Relaxed structures: ZrPd2Sn

In ZrPd2Sn, a fraction x of the Pd atoms was replaced by Ag. Every composition used one cell of 16 atoms with 8 of these sites, and the atoms and the lattice relaxed.

ZrPd2Sn (Fm-3m), relaxed in r2SCAN (our DFT code):
{"group": "Fm-3m", "cell": {"a": 6.593}, "sites": [["Pd", "8c", 0.25, 0.25, 0.25], ["Sn", "4b", 0, 0, 0.5], ["Zr", "4a", 0, 0, 0]]}

ZrPd2Sn (Fm-3m), relaxed in PBEsol (our DFT code):
{"group": "Fm-3m", "cell": {"a": 6.547}, "sites": [["Pd", "8c", 0.25, 0.25, 0.25], ["Sn", "4b", 0, 0, 0.5], ["Zr", "4a", 0, 0, 0]]}

ZrPd2Sn (Fm-3m), relaxed in mBEEF (VASP):
{"group": "Fm-3m", "cell": {"a": 6.56}, "sites": [["Pd", "8c", 0.25, 0.25, 0.25], ["Sn", "4b", 0, 0, 0.5], ["Zr", "4a", 0, 0, 0]]}

ZrPd2Sn (Fm-3m), relaxed in HISS (our DFT code):
{"group": "Fm-3m", "cell": {"a": 6.567}, "sites": [["Pd", "8c", 0.25, 0.25, 0.25], ["Sn", "4b", 0, 0, 0.5], ["Zr", "4a", 0, 0, 0]]}

ZrPd2Sn (Fm-3m), relaxed in HSE06 (our DFT code):
{"group": "Fm-3m", "cell": {"a": 6.581}, "sites": [["Pd", "8c", 0.25, 0.25, 0.25], ["Sn", "4b", 0, 0, 0.5], ["Zr", "4a", 0, 0, 0]]}

Zr4Ag3Pd5Sn4 (P-43m), relaxed in PBEsol (our DFT code):
{"group": "P-43m", "cell": {"a": 6.611}, "sites": [["Ag", "3c", 0, 0.5, 0.5], ["Pd", "1a", 0, 0, 0], ["Pd", "1b", 0.5, 0.5, 0.5], ["Pd", "3d", 0, 0, 0.5], ["Sn", "4e", 0.2478, 0.2478, 0.2478], ["Zr", "4e", 0.2466, 0.2466, 0.7534]]}

Zr4Ag3Pd5Sn4 (P-43m), relaxed in mBEEF (VASP):
{"group": "P-43m", "cell": {"a": 6.628}, "sites": [["Ag", "3c", 0, 0.5, 0.5], ["Pd", "1a", 0, 0, 0], ["Pd", "1b", 0.5, 0.5, 0.5], ["Pd", "3d", 0, 0, 0.5], ["Sn", "4e", 0.2486, 0.2486, 0.2486], ["Zr", "4e", 0.2458, 0.2458, 0.7542]]}

Zr4Ag3Pd5Sn4 (P-43m), relaxed in HSE06 (our DFT code):
{"group": "P-43m", "cell": {"a": 6.653}, "sites": [["Ag", "3c", 0, 0.5, 0.5], ["Pd", "1a", 0, 0, 0], ["Pd", "1b", 0.5, 0.5, 0.5], ["Pd", "3d", 0, 0, 0.5], ["Sn", "4e", 0.2474, 0.2474, 0.2474], ["Zr", "4e", 0.2463, 0.2463, 0.7537]]}

ZrAgPdSn (F-43m), relaxed in PBEsol (our DFT code):
{"group": "F-43m", "cell": {"a": 6.632}, "sites": [["Ag", "4d", 0.25, 0.25, 0.75], ["Pd", "4c", 0.25, 0.25, 0.25], ["Sn", "4b", 0, 0, 0.5], ["Zr", "4a", 0, 0, 0]]}

ZrAgPdSn (F-43m), relaxed in mBEEF (VASP):
{"group": "F-43m", "cell": {"a": 6.65}, "sites": [["Ag", "4d", 0.25, 0.25, 0.75], ["Pd", "4c", 0.25, 0.25, 0.25], ["Sn", "4b", 0, 0, 0.5], ["Zr", "4a", 0, 0, 0]]}

ZrAgPdSn (F-43m), relaxed in HISS (our DFT code):
{"group": "F-43m", "cell": {"a": 6.662}, "sites": [["Ag", "4d", 0.25, 0.25, 0.75], ["Pd", "4c", 0.25, 0.25, 0.25], ["Sn", "4b", 0, 0, 0.5], ["Zr", "4a", 0, 0, 0]]}

ZrAgPdSn (F-43m), relaxed in HSE06 (our DFT code):
{"group": "F-43m", "cell": {"a": 6.676}, "sites": [["Ag", "4d", 0.25, 0.25, 0.75], ["Pd", "4c", 0.25, 0.25, 0.25], ["Sn", "4b", 0, 0, 0.5], ["Zr", "4a", 0, 0, 0]]}

Zr2Ag3PdSn2 (Pn-3m), unstable to distortion according to a learned potential, relaxed in PBEsol (our DFT code):
{"group": "Pn-3m", "origin": 2, "cell": {"a": 6.685}, "sites": [["Ag", "6d", 0.25, 0.25, 0.75], ["Pd", "2a", 0.25, 0.25, 0.25], ["Sn", "4c", 0, 0, 0.5], ["Zr", "4b", 0, 0, 0]]}

Zr2Ag3PdSn2 (Pn-3m), unstable to distortion according to a learned potential, relaxed in mBEEF (VASP):
{"group": "Pn-3m", "origin": 2, "cell": {"a": 6.705}, "sites": [["Ag", "6d", 0.25, 0.25, 0.75], ["Pd", "2a", 0.25, 0.25, 0.25], ["Sn", "4c", 0, 0, 0.5], ["Zr", "4b", 0, 0, 0]]}

Zr2Ag3PdSn2 (Pn-3m), unstable to distortion according to a learned potential, relaxed in HISS (our DFT code):
{"group": "Pn-3m", "origin": 2, "cell": {"a": 6.722}, "sites": [["Ag", "6d", 0.25, 0.25, 0.75], ["Pd", "2a", 0.25, 0.25, 0.25], ["Sn", "4c", 0, 0, 0.5], ["Zr", "4b", 0, 0, 0]]}

Zr2Ag3PdSn2 (Pn-3m), unstable to distortion according to a learned potential, relaxed in HSE06 (our DFT code):
{"group": "Pn-3m", "origin": 2, "cell": {"a": 6.736}, "sites": [["Ag", "6d", 0.25, 0.25, 0.75], ["Pd", "2a", 0.25, 0.25, 0.25], ["Sn", "4c", 0, 0, 0.5], ["Zr", "4b", 0, 0, 0]]}

ZrAg2Sn (Fm-3m), relaxed in r2SCAN (our DFT code):
{"group": "Fm-3m", "cell": {"a": 6.808}, "sites": [["Ag", "8c", 0.25, 0.25, 0.25], ["Sn", "4b", 0, 0, 0.5], ["Zr", "4a", 0, 0, 0]]}

ZrAg2Sn (Fm-3m), relaxed in PBEsol (our DFT code):
{"group": "Fm-3m", "cell": {"a": 6.75}, "sites": [["Ag", "8c", 0.25, 0.25, 0.25], ["Sn", "4b", 0, 0, 0.5], ["Zr", "4a", 0, 0, 0]]}

ZrAg2Sn (Fm-3m), relaxed in mBEEF (VASP):
{"group": "Fm-3m", "cell": {"a": 6.774}, "sites": [["Ag", "8c", 0.25, 0.25, 0.25], ["Sn", "4b", 0, 0, 0.5], ["Zr", "4a", 0, 0, 0]]}

ZrAg2Sn (Fm-3m), relaxed in HISS (our DFT code):
{"group": "Fm-3m", "cell": {"a": 6.795}, "sites": [["Ag", "8c", 0.25, 0.25, 0.25], ["Sn", "4b", 0, 0, 0.5], ["Zr", "4a", 0, 0, 0]]}

ZrAg2Sn (Fm-3m), relaxed in HSE06 (our DFT code):
{"group": "Fm-3m", "cell": {"a": 6.809}, "sites": [["Ag", "8c", 0.25, 0.25, 0.25], ["Sn", "4b", 0, 0, 0.5], ["Zr", "4a", 0, 0, 0]]}
